Relaxed structures: P-6m2 NbN(10-10) on F-43m SiGe(110)

8 cells of NbN(10-10) on 3 of SiGe(110), with [0001] along [001]; the film is strained by −0.5% and −3.7% in the plane and +1.1% along its normal. The learned potential PET-MAD placed the film on the substrate, for up to three pairs of terminations. DFT then relaxed up to 6 Å on each side of the interface, with the rest of the substrate held and the rest of the film rigid, and the same atoms of each slab alone.

The interface (36 Ge, 6 H, 40 N, 40 Nb and 36 Si atoms), relaxed in r2SCAN+rVV10:
158
Lattice="0 5.5305 0 -11.7319 0 0 0 0 50.4" pbc="T T F"
H -9.77 3.64 7.449
H -5.859 3.64 7.449
H -1.949 3.64 7.449
H -11.718 0.519 7.479
H -7.808 0.519 7.479
H -3.897 0.519 7.479
Si -11.725 1.399 8.687
Si -7.814 1.399 8.687
Si -3.903 1.399 8.687
Ge -9.769 2.748 8.702
Ge -5.858 2.748 8.702
Ge -1.948 2.748 8.702
Ge -11.725 0.002 10.622
Ge -7.814 0.002 10.622
Ge -3.903 0.002 10.622
Si -9.771 4.153 10.621
Si -5.86 4.153 10.621
Si -1.95 4.153 10.621
Si -11.729 1.384 12.574
Si -7.819 1.384 12.574
Si -3.908 1.384 12.574
Ge -9.773 2.767 12.576
Ge -5.862 2.767 12.576
Ge -1.952 2.767 12.576
Ge -7.821 0 14.53
Ge -3.911 0 14.53
Ge 0 0 14.53
Si -9.777 4.148 14.53
Si -5.866 4.148 14.53
Si -1.955 4.148 14.53
Si -7.821 1.383 16.485
Si -3.911 1.383 16.485
Si 0 1.383 16.485
Ge -9.777 2.765 16.485
Ge -5.866 2.765 16.485
Ge -1.955 2.765 16.485
Ge -7.821 0 18.441
Ge -3.911 0 18.441
Ge 0 0 18.441
Si -9.777 4.148 18.441
Si -5.866 4.148 18.441
Si -1.955 4.148 18.441
Si -7.821 1.383 20.396
Si -3.911 1.383 20.396
Si 0 1.383 20.396
Ge -9.777 2.765 20.396
Ge -5.866 2.765 20.396
Ge -1.955 2.765 20.396
Ge -7.821 0 22.352
Ge -3.911 0 22.352
Ge 0 0 22.352
Si -9.777 4.148 22.352
Si -5.866 4.148 22.352
Si -1.955 4.148 22.352
Si -7.821 1.383 24.307
Si -3.911 1.383 24.307
Si 0 1.383 24.307
Ge -9.777 2.765 24.307
Ge -5.866 2.765 24.307
Ge -1.955 2.765 24.307
Ge -7.822 5.505 26.24
Si -9.77 4.141 26.275
Si -5.874 4.141 26.275
Si -1.956 4.166 26.252
Ge -3.908 5.525 26.255
Ge -0.004 5.525 26.255
Si -3.865 1.482 28.128
Si -0.048 1.482 28.128
Si -7.823 1.26 28.235
Ge -9.739 2.675 28.178
Ge -5.906 2.675 28.178
Ge -1.957 2.904 28.269
Ge -11.583 0.089 30.003
Ge -4.064 0.089 30.002
Ge -7.824 5.255 30.129
Si -9.97 3.943 30.156
Si -5.679 3.945 30.156
Si -1.958 4.346 30.221
N -10.675 3.441 31.746
N -4.975 3.441 31.746
N -7.825 0.634 31.844
N -10.803 0.672 31.816
N -4.847 0.672 31.816
N -1.959 3.495 31.776
N -1.959 0.724 32.011
N -7.825 3.382 32.018
Nb -9.283 2.039 32.634
Nb -6.368 2.039 32.634
Nb -3.425 2.068 32.613
Nb -0.493 2.068 32.613
Nb -9.277 4.807 32.7
Nb -6.374 4.807 32.7
Nb -3.426 4.851 32.68
Nb -0.492 4.851 32.68
N -3.425 3.443 34.33
N -0.493 3.443 34.33
N -9.292 0.674 34.357
N -6.358 0.674 34.357
N -3.433 0.689 34.356
N -0.486 0.689 34.357
N -9.301 3.429 34.368
N -6.349 3.429 34.368
Nb -10.76 2.059 35.214
Nb -7.825 2.054 35.222
Nb -4.891 2.059 35.214
Nb -1.959 2.065 35.212
Nb -10.76 4.824 35.227
Nb -7.825 4.819 35.232
Nb -4.89 4.824 35.227
Nb -1.959 4.828 35.223
N -10.757 0.676 36.932
N -7.824 0.676 36.932
N -4.891 0.676 36.932
N -1.958 0.676 36.932
N -10.757 3.442 36.932
N -7.824 3.442 36.932
N -4.891 3.442 36.932
N -1.958 3.442 36.932
Nb -9.294 2.059 37.798
Nb -6.361 2.059 37.798
Nb -3.428 2.059 37.798
Nb -0.495 2.059 37.798
Nb -9.294 4.824 37.798
Nb -6.361 4.824 37.798
Nb -3.428 4.824 37.798
Nb -0.495 4.824 37.798
N -9.295 0.677 39.518
N -6.362 0.677 39.518
N -3.429 0.677 39.518
N -0.496 0.677 39.518
N -9.295 3.442 39.518
N -6.362 3.442 39.518
N -3.429 3.442 39.518
N -0.496 3.442 39.518
Nb -10.761 2.06 40.386
Nb -7.828 2.06 40.386
Nb -4.895 2.06 40.386
Nb -1.962 2.06 40.386
Nb -10.761 4.825 40.386
Nb -7.828 4.825 40.386
Nb -4.895 4.825 40.386
Nb -1.962 4.825 40.386
N -10.76 0.677 42.082
N -7.827 0.677 42.082
N -4.895 0.677 42.082
N -1.962 0.677 42.082
N -10.76 3.442 42.082
N -7.827 3.442 42.082
N -4.895 3.442 42.082
N -1.962 3.442 42.082
Nb -9.294 2.063 42.96
Nb -6.361 2.063 42.96
Nb -3.428 2.063 42.96
Nb -0.495 2.063 42.96
Nb -9.294 4.828 42.96
Nb -6.361 4.828 42.96
Nb -3.428 4.828 42.96
Nb -0.495 4.828 42.96

The strained slab of P-6m2 NbN(10-10) alone (40 N and 40 Nb atoms), relaxed in r2SCAN+rVV10:
80
Lattice="0 5.5305 0 -11.7319 0 0 0 0 25.6" pbc="T T F"
N -10.759 0.681 7.29
N -7.826 0.682 7.29
N -4.893 0.681 7.29
N -1.96 0.681 7.29
N -10.759 3.447 7.29
N -7.826 3.446 7.29
N -4.893 3.447 7.29
N -1.96 3.447 7.29
Nb -9.292 2.064 7.916
Nb -6.359 2.064 7.917
Nb -3.426 2.064 7.917
Nb -0.493 2.064 7.916
Nb -9.292 4.83 7.917
Nb -6.359 4.83 7.916
Nb -3.426 4.83 7.917
Nb -0.493 4.83 7.917
N -9.291 0.682 9.679
N -6.358 0.682 9.679
N -3.425 0.682 9.679
N -0.492 0.682 9.679
N -9.291 3.447 9.679
N -6.358 3.447 9.679
N -3.425 3.447 9.679
N -0.492 3.447 9.679
Nb -10.758 2.064 10.546
Nb -7.825 2.064 10.546
Nb -4.892 2.064 10.546
Nb -1.959 2.064 10.546
Nb -10.758 4.83 10.545
Nb -7.825 4.83 10.546
Nb -4.892 4.83 10.546
Nb -1.959 4.83 10.546
N -10.756 0.681 12.276
N -7.823 0.681 12.276
N -4.89 0.681 12.276
N -1.957 0.681 12.276
N -10.756 3.447 12.276
N -7.823 3.447 12.276
N -4.89 3.447 12.276
N -1.957 3.447 12.276
Nb -9.293 2.064 13.142
Nb -6.36 2.064 13.142
Nb -3.427 2.064 13.142
Nb -0.494 2.064 13.142
Nb -9.293 4.83 13.142
Nb -6.36 4.83 13.142
Nb -3.427 4.83 13.142
Nb -0.494 4.83 13.142
N -9.294 0.682 14.862
N -6.361 0.682 14.862
N -3.428 0.682 14.862
N -0.495 0.682 14.862
N -9.294 3.448 14.862
N -6.361 3.448 14.862
N -3.428 3.448 14.862
N -0.495 3.448 14.862
Nb -10.76 2.065 15.73
Nb -7.827 2.065 15.73
Nb -4.894 2.065 15.73
Nb -1.961 2.065 15.73
Nb -10.76 4.83 15.73
Nb -7.827 4.83 15.73
Nb -4.894 4.83 15.73
Nb -1.961 4.83 15.73
N -10.759 0.682 17.426
N -7.827 0.682 17.426
N -4.894 0.682 17.426
N -1.96 0.682 17.426
N -10.759 3.447 17.426
N -7.827 3.447 17.426
N -4.894 3.447 17.426
N -1.96 3.447 17.426
Nb -9.293 2.068 18.304
Nb -6.36 2.068 18.304
Nb -3.427 2.068 18.304
Nb -0.494 2.068 18.304
Nb -9.293 4.833 18.304
Nb -6.36 4.833 18.304
Nb -3.427 4.833 18.304
Nb -0.494 4.833 18.304
